Relaxed surfaces of NbMo7 (P4/mmm)

Miller indices refer to the conventional cell with roughly a = 4.5 Å, c = 6.4 Å. A slab's termination, or an adsorbate's site, needn't be the most stable one. Unless it was free, the lattice is the bulk crystal's, which may come from another functional.

A (100) slab (14 Mo and 2 Nb atoms), relaxed in RPBE with the first 8 atoms held:
16
Lattice="4.5105 0 0 0 6.3918 0 0 0 21.5458" pbc="T T F"
Nb 0 0 6.129
Mo 2.255 1.625 6.259
Mo 0 3.196 6.261
Mo 2.255 4.767 6.259
Mo 2.255 0 8.395
Mo 0 1.614 8.395
Mo 2.255 3.196 8.395
Mo 0 4.778 8.395
Nb 0 0 10.66
Mo 2.255 1.615 10.673
Mo 0 3.196 10.669
Mo 2.255 4.776 10.673
Mo 2.255 0 12.816
Mo 0 1.609 12.846
Mo 2.255 3.196 12.804
Mo 0 4.783 12.846

A (100) slab with H added as an adsorbate (1 H, 28 Mo and 4 Nb atoms), relaxed in RPBE with the first 16 atoms held:
33
Lattice="4.5105 6.3918 0 -4.5105 6.3918 0 0 0 21.5458" pbc="T T F"
Mo 0 1.61 6.215
Mo 0 4.782 6.215
Mo -2.255 6.392 6.244
Mo 2.255 6.392 6.244
Mo 0 8.002 6.215
Mo 0 11.174 6.215
Mo -2.255 3.196 6.26
Mo 2.255 3.196 6.26
Nb 0 0 8.395
Mo 0 3.196 8.395
Mo -2.255 4.778 8.395
Mo 2.255 4.778 8.395
Nb 0 6.392 8.395
Mo -2.255 8.006 8.395
Mo 2.255 8.006 8.395
Mo 0 9.588 8.395
Mo 0.002 1.604 10.666
Mo 0.008 4.791 10.657
Mo -2.251 6.389 10.692
Mo 2.25 6.395 10.692
Mo -0.005 7.996 10.659
Mo -2.251 9.588 10.66
Mo 2.254 9.585 10.663
Mo 0.005 11.174 10.657
Mo 0.025 3.189 12.812
Mo -2.257 4.768 12.806
Mo 2.247 4.755 12.81
Mo -2.222 8.014 12.806
Mo 2.235 8.018 12.821
Mo 0.016 9.601 12.792
Nb 0.012 6.378 12.944
Nb 4.51 6.39 12.955
H -0.727 1.701 13.974

A (100) slab with H added as an adsorbate (1 H, 28 Mo and 4 Nb atoms), relaxed in RPBE with the first 16 atoms held:
33
Lattice="4.5105 6.3918 0 -4.5105 6.3918 0 0 0 21.5458" pbc="T T F"
Mo 0 1.61 6.215
Mo 0 4.782 6.215
Mo -2.255 6.392 6.244
Mo 2.255 6.392 6.244
Mo 0 8.002 6.215
Mo 0 11.174 6.215
Mo -2.255 3.196 6.26
Mo 2.255 3.196 6.26
Nb 0 0 8.395
Mo 0 3.196 8.395
Mo -2.255 4.778 8.395
Mo 2.255 4.778 8.395
Nb 0 6.392 8.395
Mo -2.255 8.006 8.395
Mo 2.255 8.006 8.395
Mo 0 9.588 8.395
Mo 0.001 1.601 10.665
Mo 2.258 3.203 10.651
Mo 0 4.787 10.665
Mo -2.25 6.392 10.691
Mo 2.247 6.392 10.688
Mo 0 7.997 10.665
Mo 2.258 9.581 10.651
Mo 0.001 11.183 10.665
Mo -0.006 3.198 12.795
Mo 2.258 4.738 12.807
Mo -2.247 4.774 12.835
Mo -2.247 8.01 12.835
Mo 2.258 8.046 12.807
Mo -0.006 9.585 12.795
Nb 0.039 6.392 12.941
Nb 4.488 6.392 12.936
H -2.696 6.392 13.936

A (100) slab with H added as an adsorbate (1 H, 28 Mo and 4 Nb atoms), relaxed in RPBE with the first 16 atoms held:
33
Lattice="4.5105 6.3918 0 -4.5105 6.3918 0 0 0 21.5458" pbc="T T F"
Mo 0 1.61 6.215
Mo 0 4.782 6.215
Mo -2.255 6.392 6.244
Mo 2.255 6.392 6.244
Mo 0 8.002 6.215
Mo 0 11.174 6.215
Mo -2.255 3.196 6.26
Mo 2.255 3.196 6.26
Nb 0 0 8.395
Mo 0 3.196 8.395
Mo -2.255 4.778 8.395
Mo 2.255 4.778 8.395
Nb 0 6.392 8.395
Mo -2.255 8.006 8.395
Mo 2.255 8.006 8.395
Mo 0 9.588 8.395
Mo -0.003 1.607 10.663
Mo -0.003 4.785 10.663
Mo -2.251 6.387 10.683
Mo 2.259 6.397 10.683
Mo 0.003 7.995 10.661
Mo -2.253 9.588 10.666
Mo 2.25 9.588 10.654
Mo 0.003 11.18 10.661
Mo -0.037 3.196 12.812
Mo -2.246 4.777 12.809
Mo 2.265 4.759 12.823
Mo -2.245 8.025 12.823
Mo 2.265 8.006 12.809
Mo 0.039 9.588 12.789
Nb -0.007 6.399 12.942
Nb 4.503 6.384 12.942
H 1.553 3.196 13.926

A (112) slab (28 Mo and 4 Nb atoms), relaxed in RPBE:
32
Lattice="6.3789 0 0 0 9.0303 0 0 0 21.575" pbc="T T F"
Nb 0 4.534 7.382
Mo 0 0.01 7.514
Mo 3.189 0.01 7.533
Mo 1.595 2.256 7.487
Mo 4.784 2.256 7.487
Mo 3.189 4.534 7.504
Mo 1.611 6.801 7.5
Mo 4.768 6.801 7.5
Mo 1.59 0 9.649
Mo 4.789 0 9.649
Mo 0 2.296 9.63
Mo 0 6.765 9.64
Nb 3.189 2.278 9.667
Mo 1.591 4.544 9.654
Mo 4.788 4.544 9.654
Mo 3.189 6.782 9.657
Nb 0 0.012 11.908
Mo 1.599 2.289 11.926
Mo 4.78 2.289 11.926
Mo 0 4.538 11.918
Mo 3.189 4.555 11.935
Mo 1.599 6.775 11.921
Mo 4.78 6.775 11.921
Mo 3.189 9.024 11.945
Mo 0 2.279 14.042
Mo 1.595 0.034 14.088
Mo 4.784 0.034 14.088
Mo 3.189 2.28 14.061
Mo 1.579 4.519 14.075
Mo 4.8 4.519 14.075
Mo 0 6.786 14.071
Nb 3.189 6.786 14.193

A (112) slab with H added as an adsorbate (1 H, 28 Mo and 4 Nb atoms), relaxed in RPBE with the first 16 atoms held:
33
Lattice="6.3789 0 0 0 9.0303 0 0 0 21.575" pbc="T T F"
Nb 0 4.534 6.132
Mo 1.595 2.256 6.237
Mo 4.784 2.256 6.237
Mo 0 0.01 6.264
Mo 3.189 0.01 6.283
Mo 3.189 4.534 6.254
Mo 1.611 6.801 6.25
Mo 4.768 6.801 6.25
Mo 1.59 0 8.399
Mo 4.789 0 8.399
Mo 0 2.296 8.38
Nb 3.189 2.278 8.417
Mo 1.591 4.544 8.404
Mo 4.788 4.544 8.404
Mo 0 6.765 8.39
Mo 3.189 6.782 8.407
Nb 0.003 0.012 10.654
Mo 1.597 2.285 10.664
Mo 4.778 2.289 10.67
Mo 0.003 4.538 10.67
Mo 3.186 4.552 10.683
Mo 1.6 6.776 10.674
Mo 4.78 6.789 10.665
Mo 3.193 9.025 10.695
Mo 1.61 0.081 12.838
Mo 3.191 2.291 12.814
Mo 6.376 2.289 12.798
Mo 1.584 4.507 12.839
Mo 4.802 4.504 12.814
Mo 6.355 6.823 12.847
Mo 4.796 0.026 12.851
Nb 3.198 6.793 12.965
H 1.491 6.044 13.975

A (112) slab with H added as an adsorbate (1 H, 28 Mo and 4 Nb atoms), relaxed in RPBE with the first 16 atoms held:
33
Lattice="6.3789 0 0 0 9.0303 0 0 0 21.575" pbc="T T F"
Nb 0 4.534 6.132
Mo 1.595 2.256 6.237
Mo 4.784 2.256 6.237
Mo 0 0.01 6.264
Mo 3.189 0.01 6.283
Mo 3.189 4.534 6.254
Mo 1.611 6.801 6.25
Mo 4.768 6.801 6.25
Mo 1.59 0 8.399
Mo 4.789 0 8.399
Mo 0 2.296 8.38
Nb 3.189 2.278 8.417
Mo 1.591 4.544 8.404
Mo 4.788 4.544 8.404
Mo 0 6.765 8.39
Mo 3.189 6.782 8.407
Nb 0 0.014 10.661
Mo 3.189 0.004 10.685
Mo 1.6 2.29 10.673
Mo 4.779 2.29 10.673
Mo 0 4.536 10.652
Mo 3.189 4.557 10.681
Mo 1.597 6.774 10.672
Mo 4.781 6.774 10.672
Mo 0 2.327 12.786
Mo 3.189 2.276 12.814
Mo 1.582 4.527 12.831
Mo 4.796 4.527 12.831
Mo 0 6.758 12.831
Mo 1.612 0.054 12.863
Mo 4.767 0.054 12.863
Nb 3.189 6.774 12.943
H 0 8.38 13.894

A (112) slab with H added as an adsorbate (1 H, 28 Mo and 4 Nb atoms), relaxed in RPBE with the first 16 atoms held:
33
Lattice="6.3789 0 0 0 9.0303 0 0 0 21.575" pbc="T T F"
Nb 0 4.534 6.132
Mo 1.595 2.256 6.237
Mo 4.784 2.256 6.237
Mo 0 0.01 6.264
Mo 3.189 0.01 6.283
Mo 3.189 4.534 6.254
Mo 1.611 6.801 6.25
Mo 4.768 6.801 6.25
Mo 1.59 0 8.399
Mo 4.789 0 8.399
Mo 0 2.296 8.38
Nb 3.189 2.278 8.417
Mo 1.591 4.544 8.404
Mo 4.788 4.544 8.404
Mo 0 6.765 8.39
Mo 3.189 6.782 8.407
Nb 0 0.01 10.663
Mo 1.596 2.293 10.678
Mo 4.783 2.293 10.678
Mo 0 4.544 10.653
Mo 3.189 4.556 10.68
Mo 1.602 6.775 10.67
Mo 4.777 6.775 10.67
Mo 3.189 9.009 10.682
Mo 0 2.308 12.812
Mo 3.189 2.302 12.802
Mo 1.584 4.512 12.83
Mo 4.795 4.512 12.83
Mo 0 6.739 12.814
Mo 1.614 0.019 12.858
Mo 4.765 0.019 12.858
Nb 3.189 6.791 12.963
H 0 0.706 13.903

A (100) slab (21 Mo and 3 Nb atoms), relaxed in r2SCAN with the first 8 atoms held:
24
Lattice="4.4786 0 0 0 6.3397 0 0 0 25.9765" pbc="T T F"
Nb 0 0 11.869
Mo 2.239 1.601 11.869
Mo 0 3.17 11.869
Mo 2.239 4.739 11.869
Mo 2.239 0 14.108
Mo 0 1.601 14.108
Mo 2.239 3.17 14.108
Mo 0 4.739 14.108
Nb 0 0 7.378
Mo 2.239 1.613 7.511
Mo 0 3.17 7.522
Mo 2.239 4.726 7.511
Mo 2.239 0 9.601
Mo 0 1.593 9.624
Mo 2.239 3.17 9.629
Mo 0 4.746 9.624
Nb 0 0 16.35
Mo 2.239 1.601 16.364
Mo 0 3.17 16.354
Mo 2.239 4.739 16.364
Mo 2.239 0 18.477
Mo 0 1.601 18.511
Mo 2.239 3.17 18.469
Mo 0 4.739 18.511

A (112) slab (35 Mo and 5 Nb atoms), relaxed in r2SCAN:
40
Lattice="6.3337 0 0 0 8.9615 0 0 0 23.7644" pbc="T T F"
Nb 0 4.49 7.39
Mo 0 0.004 7.521
Mo 1.579 2.227 7.49
Mo 4.754 2.227 7.49
Mo 3.167 4.495 7.515
Mo 1.597 6.743 7.506
Mo 4.737 6.743 7.506
Mo 3.167 8.959 7.537
Mo 0 2.265 9.618
Nb 3.167 2.253 9.648
Mo 1.578 4.5 9.636
Mo 4.755 4.5 9.636
Mo 0 6.71 9.627
Mo 3.167 6.722 9.644
Mo 1.581 8.955 9.631
Mo 4.753 8.955 9.631
Nb 0 0.009 11.882
Mo 3.167 0.009 11.882
Mo 1.585 2.264 11.891
Mo 4.749 2.264 11.891
Mo 0 4.489 11.882
Mo 3.167 4.489 11.882
Mo 1.585 6.715 11.873
Mo 4.749 6.715 11.873
Mo 1.581 0.024 14.133
Mo 4.753 0.024 14.133
Mo 0 2.268 14.137
Mo 3.167 2.257 14.121
Mo 1.578 4.478 14.128
Mo 4.755 4.478 14.128
Mo 0 6.714 14.146
Nb 3.167 6.725 14.117
Mo 0 0.013 16.243
Mo 3.167 0.02 16.227
Mo 3.167 4.483 16.249
Mo 1.597 2.236 16.258
Mo 4.737 2.236 16.258
Mo 1.579 6.751 16.274
Mo 4.754 6.751 16.274
Nb 0 4.488 16.374

A (102) slab (28 Mo and 4 Nb atoms), relaxed in r2SCAN with the first 16 atoms held:
32
Lattice="4.4786 0 0 0 10.9737 0 0 0 23.8622" pbc="T T F"
Nb 0 0.007 9.991
Mo 0 2.76 10.004
Mo 0 5.494 9.991
Mo 0 8.228 9.977
Mo 2.239 0.932 11.298
Mo 2.239 3.666 11.284
Mo 2.239 6.4 11.271
Mo 2.239 9.153 11.284
Mo 0 1.838 12.578
Mo 0 4.572 12.565
Nb 0 7.325 12.578
Mo 0 10.078 12.591
Mo 2.239 0.01 13.872
Mo 2.239 2.745 13.858
Mo 2.239 5.497 13.872
Mo 2.239 8.25 13.885
Nb 0 3.558 7.523
Mo 0 0.866 7.591
Mo 0 6.338 7.619
Mo 0 9.051 7.635
Mo 2.239 1.794 8.71
Mo 2.239 4.531 8.735
Mo 2.239 7.251 8.708
Mo 2.239 9.985 8.69
Mo 0 9.226 15.149
Mo 0 0.96 15.157
Nb 0 3.721 15.178
Mo 0 6.505 15.178
Mo 2.239 1.908 16.227
Mo 2.239 4.723 16.249
Mo 2.239 7.423 16.241
Mo 2.239 10.156 16.236

A (312) slab (56 Mo and 8 Nb atoms), relaxed in r2SCAN:
64
Lattice="8.9615 0 0 0.0085 10.9737 0 0 0 23.8447" pbc="T T F"
Nb 4.477 7.247 7.503
Mo 4.5 1.797 7.63
Mo 8.935 1.775 7.612
Mo 4.49 4.504 7.619
Mo 8.949 4.585 7.578
Mo 0.007 7.234 7.604
Mo 4.568 10.004 7.599
Mo 8.885 9.994 7.589
Nb 2.243 10.946 8.623
Mo 2.236 2.735 8.674
Mo 6.721 2.695 8.686
Mo 2.245 5.462 8.7
Mo 6.718 5.463 8.693
Mo 2.224 8.191 8.694
Mo 6.747 8.173 8.677
Mo 6.73 10.936 8.709
Mo 8.961 0.939 9.976
Mo 4.475 0.963 9.975
Mo 4.482 3.704 9.987
Nb 8.957 3.701 9.99
Mo 4.464 6.443 9.978
Mo 0.022 6.451 9.986
Mo 4.485 9.176 9.955
Mo 8.965 9.19 9.978
Mo 2.235 1.829 11.23
Mo 2.257 4.588 11.25
Mo 2.244 7.326 11.248
Mo 2.234 10.055 11.239
Mo 6.737 10.069 11.239
Mo 6.721 1.831 11.253
Mo 6.703 4.569 11.252
Nb 6.722 7.32 11.255
Mo 4.497 2.74 12.593
Mo 8.942 2.722 12.595
Mo 4.478 5.478 12.591
Mo 8.964 5.481 12.614
Mo 0.013 8.228 12.606
Mo 4.472 8.214 12.606
Nb 4.486 10.963 12.589
Mo 8.964 10.957 12.597
Mo 2.217 0.858 13.859
Mo 6.736 0.867 13.867
Nb 2.243 3.609 13.855
Mo 6.717 3.605 13.858
Mo 6.725 6.346 13.87
Mo 2.238 6.37 13.868
Mo 2.243 9.093 13.867
Mo 6.723 9.107 13.889
Mo 8.955 1.848 15.145
Mo 4.478 7.347 15.136
Mo 4.481 1.847 15.152
Mo 4.479 4.614 15.159
Mo 8.964 4.574 15.171
Nb 8.965 7.337 15.222
Mo 0.023 10.092 15.151
Mo 4.461 10.11 15.168
Mo 2.231 0.076 16.241
Mo 6.709 2.805 16.225
Mo 2.265 5.534 16.232
Mo 6.699 5.513 16.215
Mo 6.64 8.279 16.246
Nb 6.723 0.062 16.341
Mo 2.251 2.725 16.266
Mo 2.323 8.289 16.256

A (101) slab (21 Mo and 3 Nb atoms), relaxed in r2SCAN with the first 8 atoms held:
24
Lattice="4.4786 0 0 0 7.7621 0 0 0 24.8486" pbc="T T F"
Nb 0 2.594 11.048
Mo 2.239 6.475 11.048
Mo 2.239 3.902 11.972
Mo 0 7.756 11.953
Mo 2.239 1.302 12.877
Mo 0 5.183 12.877
Mo 0 2.61 13.801
Mo 2.239 6.464 13.782
Nb 0 5.169 7.576
Mo 2.239 1.309 7.666
Mo 0 2.568 8.412
Mo 2.239 6.499 8.442
Mo 2.239 3.891 9.165
Mo 0 7.761 9.174
Mo 2.239 1.291 10.115
Mo 0 5.19 10.124
Nb 0 0.003 14.693
Mo 2.239 3.898 14.706
Mo 2.239 1.316 15.726
Mo 0 5.175 15.717
Mo 0 2.595 16.405
Mo 2.239 6.481 16.423
Mo 2.239 3.902 17.145
Mo 0 7.76 17.192

A (113) slab (84 Mo and 12 Nb atoms), relaxed in r2SCAN:
96
Lattice="6.3337 0 0 0 22.8431 0 0 0 25.3268" pbc="T T F"
Nb 0 0.068 7.543
Mo 3.167 0.323 7.566
Mo 1.581 2.195 7.941
Mo 4.752 2.195 7.941
Mo 1.58 13.796 8.013
Mo 4.754 13.796 8.013
Mo 0 4.405 8.443
Mo 0 15.758 8.372
Mo 3.167 15.765 8.359
Mo 3.167 4.38 8.46
Mo 1.583 6.556 8.796
Mo 4.751 6.556 8.796
Mo 1.583 17.984 8.787
Mo 4.751 17.984 8.787
Nb 3.167 20.186 9.041
Nb 0 8.774 9.113
Mo 3.167 8.745 9.241
Mo 0 20.139 9.199
Mo 1.606 10.947 9.6
Mo 4.728 10.947 9.6
Mo 1.579 22.407 9.58
Mo 4.755 22.407 9.58
Mo 0 13.143 9.971
Mo 3.167 13.153 9.983
Mo 0 1.754 10.072
Mo 3.167 1.778 10.098
Mo 1.578 3.96 10.496
Mo 4.756 3.96 10.496
Mo 1.584 15.383 10.485
Mo 4.749 15.383 10.485
Mo 0 6.204 10.932
Nb 0 17.589 10.922
Mo 3.167 17.607 10.887
Nb 3.167 6.179 10.954
Mo 1.591 19.804 11.335
Mo 4.743 19.804 11.335
Mo 1.578 8.369 11.357
Mo 4.756 8.369 11.357
Mo 0 10.529 11.731
Mo 3.167 10.543 11.75
Mo 0 21.966 11.795
Mo 3.167 21.96 11.764
Mo 1.585 1.302 12.224
Mo 4.749 1.302 12.224
Mo 1.581 12.718 12.177
Mo 4.753 12.718 12.177
Mo 0 14.927 12.634
Nb 3.167 14.929 12.644
Nb 0 3.53 12.683
Mo 3.167 3.532 12.693
Mo 1.586 5.741 13.15
Mo 4.748 5.741 13.15
Mo 1.582 17.157 13.102
Mo 4.751 17.157 13.102
Mo 3.167 19.336 13.532
Mo 0 7.917 13.576
Mo 3.167 7.931 13.595
Mo 0 19.343 13.563
Mo 1.589 10.09 13.97
Mo 4.745 10.09 13.97
Mo 1.576 21.499 13.992
Mo 4.758 21.499 13.992
Mo 0 0.853 14.44
Nb 3.167 0.87 14.404
Nb 0 12.281 14.373
Mo 3.167 12.255 14.395
Mo 1.582 3.076 14.841
Mo 4.751 3.076 14.841
Mo 1.589 14.499 14.831
Mo 4.745 14.499 14.831
Mo 0 16.681 15.229
Mo 0 5.307 15.344
Mo 3.167 16.706 15.255
Mo 3.167 5.317 15.356
Mo 1.561 7.513 15.727
Mo 4.773 7.513 15.727
Mo 1.588 18.895 15.747
Mo 4.746 18.895 15.747
Mo 0 9.714 16.086
Mo 3.167 21.163 16.128
Nb 3.167 9.685 16.214
Nb 0 21.117 16.285
Mo 1.584 0.476 16.54
Mo 4.75 0.476 16.54
Mo 1.584 11.904 16.531
Mo 4.75 11.904 16.531
Mo 0 14.079 16.867
Mo 3.167 14.054 16.884
Mo 0 2.694 16.968
Mo 3.167 2.702 16.955
Mo 1.587 4.663 17.314
Mo 4.747 4.663 17.314
Mo 1.586 16.264 17.386
Mo 4.748 16.264 17.386
Mo 0 18.136 17.761
Nb 3.167 18.392 17.784

A (111) slab (56 Mo and 8 Nb atoms), relaxed in r2SCAN:
64
Lattice="6.3337 0 0 0 14.1734 0 0 0 26.1122" pbc="T T F"
Mo 0 2.631 7.622
Mo 3.167 2.673 7.649
Mo 1.571 0.763 8.184
Mo 4.762 0.763 8.184
Mo 1.62 7.742 8.286
Mo 4.714 7.742 8.286
Nb 0 5.743 8.728
Mo 3.167 5.789 8.838
Nb 3.167 12.724 8.807
Mo 0 12.796 8.937
Mo 1.583 3.542 9.491
Mo 4.75 3.542 9.491
Mo 1.577 10.653 9.524
Mo 4.757 10.653 9.524
Mo 0 8.505 10.207
Mo 3.167 8.528 10.202
Mo 0 1.405 10.292
Mo 3.167 1.379 10.279
Mo 1.577 6.388 10.94
Mo 4.757 6.388 10.94
Mo 1.591 13.465 10.94
Mo 4.743 13.465 10.94
Nb 3.167 4.247 11.635
Mo 0 4.258 11.618
Nb 0 11.323 11.644
Mo 3.167 11.329 11.613
Mo 1.586 9.2 12.345
Mo 4.748 9.2 12.345
Mo 1.583 2.111 12.358
Mo 4.751 2.111 12.358
Mo 0 7.102 13.042
Mo 3.167 7.099 13.038
Mo 0 14.172 13.074
Mo 3.167 14.169 13.07
Mo 1.584 4.986 13.754
Mo 4.749 4.986 13.754
Mo 1.581 12.071 13.767
Mo 4.752 12.071 13.767
Mo 3.167 2.84 14.494
Nb 0 2.85 14.478
Mo 0 9.941 14.499
Nb 3.167 9.948 14.468
Mo 1.59 0.709 15.172
Mo 4.743 0.709 15.172
Mo 1.576 7.806 15.172
Mo 4.758 7.806 15.172
Mo 0 5.718 15.834
Mo 3.167 5.692 15.82
Mo 0 12.743 15.91
Mo 3.167 12.766 15.906
Mo 1.584 3.555 16.621
Mo 4.75 3.555 16.621
Mo 1.59 10.618 16.588
Mo 4.744 10.618 16.588
Mo 3.167 8.475 17.176
Mo 0 1.309 17.274
Nb 0 8.547 17.305
Nb 3.167 1.355 17.384
Mo 1.547 13.528 17.826
Mo 4.787 13.528 17.826
Mo 1.596 6.334 17.928
Mo 4.738 6.334 17.928
Mo 0 4.424 18.464
Mo 3.167 4.466 18.49

A (201) slab (35 Mo and 5 Nb atoms), relaxed in r2SCAN with the first 14 atoms held:
40
Lattice="4.4786 0 0 0 13.4472 0 0 0 25.3373" pbc="T T F"
Mo 0 3.722 11.08
Mo 2.239 10.446 11.08
Mo 2.239 5.232 11.613
Nb 0 11.956 11.613
Mo 2.239 0.018 12.146
Mo 0 6.742 12.146
Mo 0 1.497 12.669
Mo 2.239 8.221 12.669
Mo 2.239 2.976 13.191
Mo 0 9.7 13.191
Nb 0 4.486 13.724
Mo 2.239 11.21 13.724
Mo 2.239 5.996 14.258
Mo 0 12.72 14.258
Nb 0 0.049 7.56
Mo 2.239 1.509 8.097
Mo 0 8.417 8.16
Mo 0 2.988 8.606
Mo 2.239 9.737 8.63
Mo 0 11.272 9.03
Mo 2.239 4.445 9.082
Nb 0 6.003 9.488
Mo 2.239 12.708 9.457
Mo 0 0.774 10.03
Mo 2.239 7.468 10.009
Mo 0 8.965 10.548
Mo 2.239 2.223 10.561
Mo 2.239 0.752 14.784
Mo 0 7.487 14.778
Mo 2.239 8.945 15.315
Mo 0 2.257 15.352
Mo 2.239 3.704 15.786
Nb 0 10.476 15.907
Mo 0 5.227 16.297
Mo 2.239 11.929 16.324
Mo 0 0.025 16.706
Mo 2.239 6.67 16.725
Mo 2.239 1.414 17.147
Mo 0 8.169 17.259
Mo 2.239 9.595 17.684

A (103) slab (42 Mo and 6 Nb atoms), relaxed in r2SCAN with the first 18 atoms held:
48
Lattice="4.4786 0 0 0 14.8564 0 0 0 26.2177" pbc="T T F"
Mo 0 5.414 11.212
Mo 2.239 12.828 11.183
Mo 2.239 0.68 11.675
Mo 0 8.108 11.675
Mo 0 10.803 12.139
Mo 2.239 3.389 12.168
Mo 2.239 6.083 12.631
Nb 0 13.511 12.631
Mo 0 1.363 13.124
Mo 2.239 8.778 13.094
Mo 0 4.058 13.587
Mo 2.239 11.486 13.587
Mo 0 6.753 14.05
Mo 2.239 14.195 14.079
Mo 2.239 2.033 14.542
Nb 0 9.461 14.542
Mo 2.239 4.727 15.005
Mo 0 12.17 15.035
Mo 0 13.515 7.609
Mo 0 1.206 8.056
Mo 2.239 8.926 8.066
Mo 0 4.019 8.487
Mo 2.239 11.365 8.46
Nb 0 6.66 8.842
Mo 2.239 14.127 8.808
Mo 2.239 1.944 9.246
Mo 0 9.439 9.283
Mo 0 12.139 9.727
Mo 2.239 4.707 9.754
Mo 2.239 7.434 10.215
Mo 0 0.022 10.253
Nb 0 2.735 10.721
Mo 2.239 10.152 10.763
Mo 2.239 7.41 15.498
Mo 0 14.85 15.478
Mo 0 2.701 16.022
Mo 2.239 10.117 15.97
Nb 0 5.457 16.486
Mo 2.239 12.862 16.504
Mo 2.239 0.692 16.905
Mo 0 8.204 16.983
Mo 2.239 3.499 17.24
Mo 0 10.865 17.392
Mo 2.239 6.198 17.729
Mo 0 13.568 17.772
Nb 0 1.261 18.235
Mo 2.239 8.913 18.18
Mo 2.239 11.484 18.607

A (211) slab (84 Mo and 12 Nb atoms), relaxed in r2SCAN:
96
Lattice="8.9615 0 0 -4.4679 14.8596 0 0 0 26.2391" pbc="T T F"
Mo -2.258 12.886 7.631
Mo 2.277 12.899 7.638
Mo 4.473 8.33 8.021
Mo 2.234 0.644 8.066
Mo 6.721 0.565 8.082
Mo 0.025 8.157 8.088
Nb 0.011 10.747 8.349
Nb 6.712 3.325 8.421
Mo 2.245 3.307 8.53
Mo 4.486 10.715 8.472
Mo 0.008 13.495 8.827
Mo 4.492 13.496 8.835
Mo 2.187 5.96 8.94
Mo 6.783 5.985 8.96
Mo -0.009 1.307 9.297
Mo 4.486 1.314 9.305
Mo -2.227 8.787 9.298
Mo 2.237 8.778 9.287
Mo 0.024 4.018 9.749
Mo -2.243 11.481 9.723
Mo 2.261 11.502 9.729
Mo 4.463 3.997 9.767
Mo 0.008 6.757 10.202
Nb 4.481 6.752 10.151
Nb -2.23 14.235 10.3
Mo 2.247 14.237 10.3
Mo 6.707 2.069 10.743
Mo 2.253 2.083 10.755
Mo -0.014 9.497 10.757
Mo 4.508 9.5 10.753
Mo 2.238 4.765 11.215
Mo 6.728 4.757 11.186
Mo 0.011 12.172 11.206
Mo 4.485 12.18 11.246
Mo 4.496 0.035 11.704
Mo 8.939 0.012 11.715
Mo 2.239 7.437 11.671
Mo -2.231 7.457 11.666
Nb -0.003 2.71 12.165
Mo 4.482 2.716 12.152
Mo -2.231 10.139 12.16
Nb 2.243 10.139 12.167
Mo 0.015 5.412 12.62
Mo 4.471 5.394 12.619
Mo -2.24 12.823 12.639
Mo 2.257 12.838 12.633
Mo 0.008 8.091 13.081
Mo 4.482 8.084 13.066
Mo 2.241 0.691 13.173
Mo 6.716 0.684 13.158
Mo 2.253 3.382 13.62
Mo 6.708 3.364 13.619
Mo -0.002 10.798 13.606
Mo 4.496 10.812 13.6
Mo 2.241 6.06 14.087
Nb 6.727 6.066 14.074
Nb 0.012 13.496 14.072
Mo 4.486 13.496 14.079
Mo 2.227 8.741 14.535
Mo -2.216 8.764 14.524
Mo -0.007 1.319 14.573
Mo 4.484 1.339 14.568
Mo 4.486 4.011 15.024
Mo -2.229 11.456 14.993
Mo 2.244 11.463 15.033
Mo -0.005 4.019 15.053
Mo 0.016 6.706 15.496
Mo 4.47 6.692 15.484
Mo -2.253 14.135 15.486
Mo 2.269 14.139 15.482
Mo 0.008 9.399 15.939
Nb 4.485 9.401 15.939
Mo 6.716 2.019 16.037
Nb 2.242 2.024 16.088
Mo 2.261 4.778 16.472
Mo 6.699 4.757 16.49
Mo -0.006 12.133 16.51
Mo 4.498 12.154 16.516
Mo -2.229 7.469 16.942
Mo 2.237 7.462 16.934
Mo 4.483 14.849 16.941
Mo 0.018 14.857 16.952
Mo -0.06 2.791 17.279
Mo 4.536 2.816 17.299
Mo -2.237 10.139 17.404
Mo 2.248 10.14 17.412
Mo 4.478 5.469 17.709
Nb 0.011 5.451 17.818
Mo -2.23 12.921 17.767
Nb 2.244 12.889 17.89
Mo 2.25 0.446 18.218
Mo 6.698 0.619 18.151
Mo 4.49 8.132 18.173
Mo 0.003 8.21 18.157
Mo -0.022 10.737 18.601
Mo 4.514 10.749 18.608

A (210) slab (42 Mo and 6 Nb atoms), relaxed in r2SCAN with the first 16 atoms held:
48
Lattice="6.3397 0 0 0 10.0144 0 0 0 25.7959" pbc="T T F"
Nb 0 2.003 11.396
Mo 3.17 2.003 11.396
Mo 1.601 7.01 11.396
Mo 4.739 7.01 11.396
Mo 1.601 0 12.397
Mo 4.739 0 12.397
Mo 0 5.007 12.397
Mo 3.17 5.007 12.397
Mo 1.601 3.004 13.399
Mo 4.739 3.004 13.399
Nb 0 8.012 13.399
Mo 3.17 8.012 13.399
Mo 0 1.001 14.4
Mo 3.17 1.001 14.4
Mo 1.601 6.009 14.4
Mo 4.739 6.009 14.4
Nb 0 9.973 7.512
Mo 1.618 4.855 7.583
Mo 4.722 4.855 7.583
Mo 3.17 9.866 7.616
Mo 0 3.069 8.402
Mo 3.17 3.07 8.409
Mo 1.609 8.081 8.407
Mo 4.731 8.081 8.407
Mo 1.593 1.01 9.371
Mo 4.746 1.01 9.371
Nb 0 6.024 9.353
Mo 3.17 6.016 9.38
Mo 1.603 4.009 10.414
Mo 4.737 4.009 10.414
Mo 0 9.019 10.392
Mo 3.17 9.004 10.426
Nb 0 4.008 15.38
Mo 3.17 4.014 15.365
Mo 1.599 9.026 15.391
Mo 4.741 9.026 15.391
Mo 1.595 1.992 16.43
Mo 4.745 1.992 16.43
Mo 0 7.013 16.421
Mo 3.17 6.995 16.417
Mo 1.592 4.935 17.414
Mo 4.747 4.935 17.414
Mo 3.17 9.919 17.355
Nb 0 9.967 17.477
Mo 3.17 3.108 18.179
Mo 0 3.151 18.212
Mo 1.621 8.03 18.187
Mo 4.719 8.03 18.187
